Relaxed structures: Fm-3m Pd(111) on R-3m B6As(10-11)

12 cells of Pd(111) on 3 of B6As(10-11), with [10-1] along [1-10-1]; the film is strained by +4.9% and −3.6% in the plane and −0.2% along its normal. The learned potential PET-MAD placed the film on the substrate, for up to three pairs of terminations. DFT then relaxed up to 6 Å on each side of the interface, with the rest of the substrate held and the rest of the film rigid, and the same atoms of each slab alone.

The interface (As24B144Pd72), relaxed in r2SCAN+rVV10:
240
Lattice="5.3108 0 0 0.0081 15.0183 0 0 0 44.8" pbc="T T F"
As 0.724 4.26 6.711
As 2.497 9.266 6.711
As 4.27 14.273 6.711
B 3.371 2.381 7.575
B 5.144 7.388 7.575
B 1.606 12.394 7.575
B 2.011 1.417 7.658
B 3.784 6.424 7.658
B 0.246 11.43 7.658
B 3.516 0.684 7.99
B 1.818 3.082 7.989
B 5.289 5.69 7.99
B 3.591 8.088 7.989
B 1.752 10.696 7.99
B 0.053 13.094 7.989
B 1.996 0.242 8.944
B 0.895 1.801 8.942
B 4.489 1.945 8.859
B 3.328 3.584 8.858
B 3.769 5.248 8.944
B 2.668 6.807 8.942
B 0.951 6.951 8.859
B 5.101 8.59 8.858
B 0.232 10.254 8.944
B 4.441 11.813 8.942
B 2.724 11.957 8.859
B 1.563 13.596 8.858
B 3.495 0.757 9.757
B 1.877 3.042 9.757
B 5.268 5.763 9.757
B 3.65 8.048 9.757
B 1.731 10.769 9.757
B 0.112 13.054 9.757
B 3.435 2.43 10.219
B 5.208 7.436 10.219
B 1.67 12.442 10.219
B 1.99 1.407 10.442
B 3.763 6.413 10.442
B 0.225 11.419 10.442
As 0.897 4.388 10.844
As 2.67 9.394 10.844
As 4.443 14.4 10.844
As 4.429 3.13 11.802
As 0.891 8.136 11.802
As 2.664 13.142 11.802
B 1.575 1.113 12.162
B 3.348 6.12 12.162
B 5.121 11.126 12.162
B 0.111 0.078 12.416
B 1.884 5.085 12.416
B 3.657 10.091 12.416
B 0.074 1.746 12.874
B 3.443 4.493 12.874
B 1.847 6.752 12.874
B 5.216 9.499 12.874
B 3.62 11.758 12.874
B 1.678 14.505 12.874
B 2.671 0.725 13.664
B 1.575 2.276 13.664
B 4.444 5.731 13.664
B 3.348 7.282 13.664
B 0.907 10.737 13.664
B 5.121 12.288 13.664
B 4.42 0.533 13.812
B 1.979 3.989 13.812
B 0.883 5.54 13.812
B 3.752 8.995 13.812
B 2.656 10.546 13.812
B 0.214 14.001 13.812
B 0.111 1.772 14.602
B 3.48 4.519 14.602
B 1.884 6.778 14.602
B 5.253 9.525 14.602
B 3.657 11.784 14.602
B 1.715 14.531 14.602
B 1.67 1.18 15.06
B 3.443 6.186 15.06
B 5.216 11.193 15.06
B 0.206 0.145 15.314
B 1.979 5.152 15.314
B 3.752 10.158 15.314
As 4.436 3.135 15.674
As 0.898 8.141 15.674
As 2.671 13.147 15.674
As 2.656 1.877 16.649
As 4.429 6.883 16.649
As 0.891 11.889 16.649
B 1.575 4.867 17.009
B 3.348 9.873 17.009
B 5.121 14.879 17.009
B 0.111 3.832 17.262
B 1.884 8.838 17.262
B 3.657 13.844 17.262
B 3.612 0.493 17.72
B 1.67 3.24 17.72
B 0.074 5.499 17.72
B 3.443 8.246 17.72
B 1.847 10.505 17.72
B 5.216 13.252 17.72
B 5.113 1.023 18.511
B 2.671 4.478 18.511
B 1.575 6.029 18.511
B 4.444 9.484 18.511
B 3.348 11.035 18.511
B 0.907 14.491 18.511
B 0.206 2.736 18.659
B 4.42 4.287 18.659
B 1.979 7.742 18.659
B 0.883 9.293 18.659
B 3.752 12.748 18.659
B 2.656 14.299 18.659
B 3.649 0.519 19.449
B 1.707 3.266 19.449
B 0.111 5.525 19.449
B 3.48 8.272 19.449
B 1.884 10.531 19.449
B 5.253 13.278 19.449
B 1.67 4.934 19.907
B 3.443 9.94 19.907
B 5.216 14.946 19.907
B 0.206 3.899 20.16
B 1.979 8.905 20.16
B 3.752 13.911 20.16
As 2.659 1.879 20.504
As 4.433 6.888 20.511
As 0.896 11.893 20.513
As 0.888 0.623 21.488
As 2.655 5.636 21.489
As 4.432 10.637 21.495
B 5.105 3.609 21.854
B 1.563 8.614 21.866
B 3.342 13.62 21.863
B 3.639 2.576 22.077
B 0.102 7.583 22.091
B 1.883 12.587 22.091
B 5.202 1.987 22.537
B 3.602 4.24 22.541
B 1.658 6.99 22.558
B 0.066 9.248 22.565
B 3.441 11.997 22.558
B 1.847 14.254 22.557
B 0.88 3.223 23.382
B 5.107 4.753 23.37
B 2.642 8.227 23.391
B 1.563 9.762 23.398
B 4.429 13.238 23.387
B 3.339 14.772 23.386
B 3.723 1.462 23.452
B 2.614 3.026 23.464
B 0.193 6.46 23.466
B 4.389 8.035 23.472
B 1.973 11.47 23.474
B 0.864 13.045 23.47
B 5.223 2.003 24.252
B 3.623 4.248 24.258
B 1.668 7 24.293
B 0.089 9.251 24.301
B 3.46 12.022 24.288
B 1.878 14.271 24.294
B 5.148 3.653 24.812
B 3.7 2.596 24.862
B 0.109 7.582 24.91
B 1.645 8.662 24.852
B 1.909 12.606 24.896
B 3.436 13.684 24.854
As 0.749 0.552 25.346
As 2.791 5.711 25.345
As 4.434 10.651 25.39
Pd 2.693 9.274 26.629
Pd 4.62 14.229 26.631
Pd 4.238 6.976 26.687
Pd 0.88 11.941 26.658
Pd 3.693 1.865 26.84
Pd 5.21 4.351 26.806
Pd 1.481 6.842 27.131
Pd 2.069 14.35 27.116
Pd 1.087 1.94 27.193
Pd 2.507 4.244 27.159
Pd 0.116 9.328 27.176
Pd 3.456 11.862 27.245
Pd 3.683 0.352 29.204
Pd 3.834 5.385 29.214
Pd 1.331 10.424 29.231
Pd 5.094 12.884 29.184
Pd 1.002 0.344 29.335
Pd 5.043 2.877 29.274
Pd 1.172 5.313 29.305
Pd 5.273 7.778 29.285
Pd 2.631 7.9 29.252
Pd 3.967 10.293 29.289
Pd 2.427 2.82 29.371
Pd 2.411 12.914 29.368
Pd 2.428 1.279 31.545
Pd 5.069 1.315 31.512
Pd 1.108 3.803 31.537
Pd 3.767 3.831 31.522
Pd 2.484 6.325 31.509
Pd 5.134 6.301 31.51
Pd 1.206 8.827 31.5
Pd 3.869 8.807 31.51
Pd 2.544 11.302 31.512
Pd 5.198 11.334 31.499
Pd 1.126 13.817 31.535
Pd 3.803 13.829 31.515
Pd 1.146 2.253 33.742
Pd 3.801 2.253 33.742
Pd 2.475 4.756 33.742
Pd 5.13 4.756 33.742
Pd 1.149 7.259 33.742
Pd 3.804 7.259 33.742
Pd 2.478 9.762 33.742
Pd 5.133 9.762 33.742
Pd 1.151 12.265 33.742
Pd 3.807 12.265 33.742
Pd 2.48 14.768 33.742
Pd 5.136 14.768 33.742
Pd 1.148 0.678 35.948
Pd 3.803 0.678 35.948
Pd 2.477 3.181 35.948
Pd 5.132 3.181 35.948
Pd 1.151 5.684 35.948
Pd 3.806 5.684 35.948
Pd 2.48 8.187 35.948
Pd 5.135 8.187 35.948
Pd 1.153 10.69 35.948
Pd 3.809 10.69 35.948
Pd 2.482 13.193 35.948
Pd 5.138 13.193 35.948
Pd 2.482 1.622 38.185
Pd 5.137 1.622 38.185
Pd 1.155 4.125 38.185
Pd 3.811 4.125 38.185
Pd 2.484 6.629 38.185
Pd 5.14 6.629 38.185
Pd 1.158 9.132 38.185
Pd 3.814 9.132 38.185
Pd 2.487 11.635 38.185
Pd 5.142 11.635 38.185
Pd 1.161 14.138 38.185
Pd 3.816 14.138 38.185

The strained slab of Fm-3m Pd(111) alone (Pd72), relaxed in r2SCAN+rVV10:
72
Lattice="5.3108 0 0 0.0081 15.0183 0 0 0 25.6" pbc="T T F"
Pd 1.138 1.916 7.25
Pd 3.794 1.917 7.25
Pd 2.467 4.42 7.249
Pd 5.123 4.419 7.249
Pd 1.14 6.924 7.248
Pd 2.47 9.427 7.25
Pd 5.125 9.425 7.25
Pd 1.144 11.929 7.248
Pd 3.8 11.93 7.249
Pd 2.473 14.432 7.247
Pd 3.796 6.923 7.25
Pd 5.129 14.431 7.25
Pd 1.133 0.358 9.488
Pd 3.788 0.355 9.487
Pd 2.461 2.859 9.487
Pd 5.116 2.86 9.489
Pd 1.134 5.361 9.489
Pd 3.789 5.363 9.488
Pd 2.461 7.865 9.487
Pd 5.117 7.866 9.489
Pd 1.137 10.367 9.489
Pd 3.792 10.368 9.489
Pd 2.467 12.871 9.486
Pd 5.122 12.87 9.487
Pd 2.457 1.287 11.697
Pd 5.112 1.286 11.698
Pd 1.13 3.788 11.699
Pd 3.786 3.79 11.697
Pd 2.46 6.293 11.698
Pd 5.116 6.293 11.698
Pd 1.133 8.796 11.698
Pd 3.789 8.796 11.698
Pd 2.462 11.3 11.698
Pd 5.118 11.3 11.697
Pd 1.135 13.802 11.696
Pd 3.79 13.802 11.697
Pd 1.129 2.212 13.911
Pd 3.785 2.212 13.911
Pd 2.458 4.715 13.911
Pd 5.114 4.715 13.911
Pd 1.132 7.218 13.911
Pd 3.787 7.218 13.911
Pd 2.461 9.721 13.911
Pd 5.117 9.721 13.911
Pd 1.135 12.224 13.911
Pd 3.79 12.224 13.911
Pd 2.464 14.727 13.911
Pd 5.119 14.727 13.911
Pd 1.131 0.637 16.116
Pd 3.787 0.637 16.116
Pd 2.46 3.14 16.116
Pd 5.116 3.14 16.116
Pd 1.134 5.643 16.116
Pd 3.789 5.643 16.116
Pd 2.463 8.146 16.116
Pd 5.118 8.146 16.116
Pd 1.137 10.649 16.116
Pd 3.792 10.649 16.116
Pd 2.466 13.152 16.116
Pd 5.121 13.152 16.116
Pd 2.465 1.581 18.354
Pd 5.12 1.581 18.354
Pd 1.139 4.084 18.354
Pd 3.794 4.084 18.354
Pd 2.468 6.587 18.354
Pd 5.123 6.587 18.354
Pd 1.141 9.09 18.354
Pd 3.797 9.09 18.354
Pd 2.471 11.593 18.354
Pd 5.126 11.593 18.354
Pd 1.144 14.096 18.354
Pd 3.8 14.096 18.354
